Relaxed point defects in CuAlSi2As4 (I-4)

Each is one defect in a periodic cell, named by the atoms that it adds and removes. Nearby atoms may have rearranged, and its site needn't be the most stable one. Unless it was free, the lattice is the bulk crystal's, which may come from another functional.

One interstitial H atom (Al6As24Cu6HSi12, charge +1), loosely relaxed in r2SCAN:
49
Lattice="2.7783 -8.335 -5.4577 2.7783 8.335 -5.4577 8.335 -2.7783 5.4577" pbc="T T T"
Al 5.583 -2.772 -8.2
Al 5.474 2.799 -8.158
Si 8.429 -0.035 -8.116
As 4.14 -4.183 -6.781
As 6.998 -1.347 -6.768
As 4.119 1.333 -6.76
Si 5.636 -5.496 -5.526
Cu 2.794 -2.769 -5.462
Cu 8.359 -2.767 -5.46
Si 5.575 0.007 -5.454
Cu 2.792 2.788 -5.461
H 4.179 -8.18 -4.977
As 4.217 -1.429 -4.152
As 6.94 -4.107 -4.134
As 12.473 -4.126 -4.129
As 9.773 -1.425 -4.137
As 6.931 1.435 -4.144
As 4.216 4.125 -4.147
As 4.363 -6.88 -4.046
Al 2.802 0.017 -2.761
Al 8.363 -5.553 -2.739
Si 5.562 -2.773 -2.739
Si 11.113 -2.782 -2.731
Al 8.34 -0.002 -2.731
Si 5.585 2.786 -2.744
Si 11.091 2.778 -2.746
As 1.379 -1.442 -1.352
As 9.768 -9.643 -1.339
As 6.943 -6.96 -1.288
As 4.219 -4.141 -1.331
As 9.774 -4.127 -1.316
As 6.906 -1.426 -1.317
As 4.243 1.424 -1.333
As 9.773 1.426 -1.318
As 6.917 4.14 -1.316
Si 8.345 -8.328 0.015
Cu 5.563 -5.544 0.001
Si 2.792 -2.788 0
Si 8.343 -2.77 -0.013
Cu 5.583 0.009 0.004
Si 8.35 2.788 -0.017
As 9.695 -6.879 1.308
As 6.988 -4.195 1.303
As 4.159 -1.344 1.306
As 9.7 -1.339 1.304
As 7.003 1.361 1.306
Al 5.572 -2.781 2.722
Si 8.364 0.02 2.706
Cu 8.275 -2.786 5.387

One interstitial H atom (Al6As24Cu6HSi12, charge -1), loosely relaxed in r2SCAN:
49
Lattice="2.7783 -8.335 -5.4577 2.7783 8.335 -5.4577 8.335 -2.7783 5.4577" pbc="T T T"
Cu 5.58 -0.008 -10.813
Si 8.318 0.022 -8.166
Al 5.482 -2.829 -8.117
As 3.996 -4.324 -6.882
As 6.956 -1.348 -6.768
As 4.126 1.367 -6.769
Si 5.492 -5.499 -5.517
Cu 2.803 -2.814 -5.503
Cu 8.334 -2.764 -5.458
Cu 2.807 2.817 -5.457
Si 5.549 0.012 -5.448
Si 11.085 0.035 -5.385
As 6.887 -4.114 -4.157
As 4.222 -6.946 -4.117
As 12.462 -4.133 -4.099
As 4.191 -1.439 -4.15
As 9.724 -1.41 -4.101
As 6.9 1.451 -4.124
As 4.2 4.173 -4.124
Al 2.782 -5.534 -2.717
Al 8.305 -5.543 -2.745
Si 5.562 -2.766 -2.732
Si 11.099 -2.771 -2.717
Al 2.788 0.007 -2.749
Al 8.314 0.024 -2.692
Si 5.553 2.82 -2.728
Si 11.114 2.804 -2.698
As 4.167 1.482 -1.356
As 6.924 4.192 -1.354
As 6.896 -6.969 -1.288
As 4.201 -4.094 -1.291
As 9.751 -4.144 -1.327
As 1.35 -1.383 -1.291
As 6.89 -1.415 -1.289
As 9.753 1.459 -1.286
As 9.719 -9.702 -1.122
Cu 5.493 0.059 -0.063
Cu 5.556 -5.525 0.027
Si 8.356 -2.779 -0.002
Si 2.777 -2.73 0.029
Si 8.31 2.829 0.001
As 6.996 -4.19 1.345
As 9.745 -1.367 1.277
As 4.128 -1.279 1.33
As 6.905 1.415 1.254
As 9.686 -6.866 1.353
H 7.057 -1.249 1.684
Si 8.007 -0.312 2.489
Al 5.639 -2.66 2.719
